Relaxed crystal structures

BaNiO2 (P21/m), relaxed in r2SCAN+U:
{"group": "P2_1/m", "cell": {"a": 5.445, "b": 4.802, "c": 5.55, "beta": 114.55}, "sites": [["Ba", "2e", 0.3419, 0.25, 0.6416], ["Ni", "2a", 0, 0, 0], ["O", "2e", 0.3028, 0.25, 0.1278], ["O", "2e", 0.8574, 0.25, 0.6753]]}

Cs3NiO2(O2)2 (P-1), relaxed in r2SCAN+U:
{"group": "P-1", "cell": {"a": 5.351, "b": 9.679, "c": 11.295, "alpha": 123.22, "beta": 107.73, "gamma": 83.95}, "sites": [["Cs", "2i", 0.9749, 0.154, 0.4133], ["Cs", "2i", 0.3315, 0.3998, 0.2512], ["Cs", "2i", 0.3779, 0.7684, 0.167], ["Ni", "2i", 0.249, -0.0055, -0.0033], ["O", "2i", 0.0687, 0.0349, 0.1273], ["O", "2i", 0.5628, 0.039, 0.1283], ["O", "2i", 0.1282, 0.4987, 0.5081], ["O", "2i", 0.5755, 0.0497, 0.4993], ["O", "2i", 0.9279, 0.6343, 0.2104], ["O", "2i", 0.7706, 0.5133, 0.1788]]}
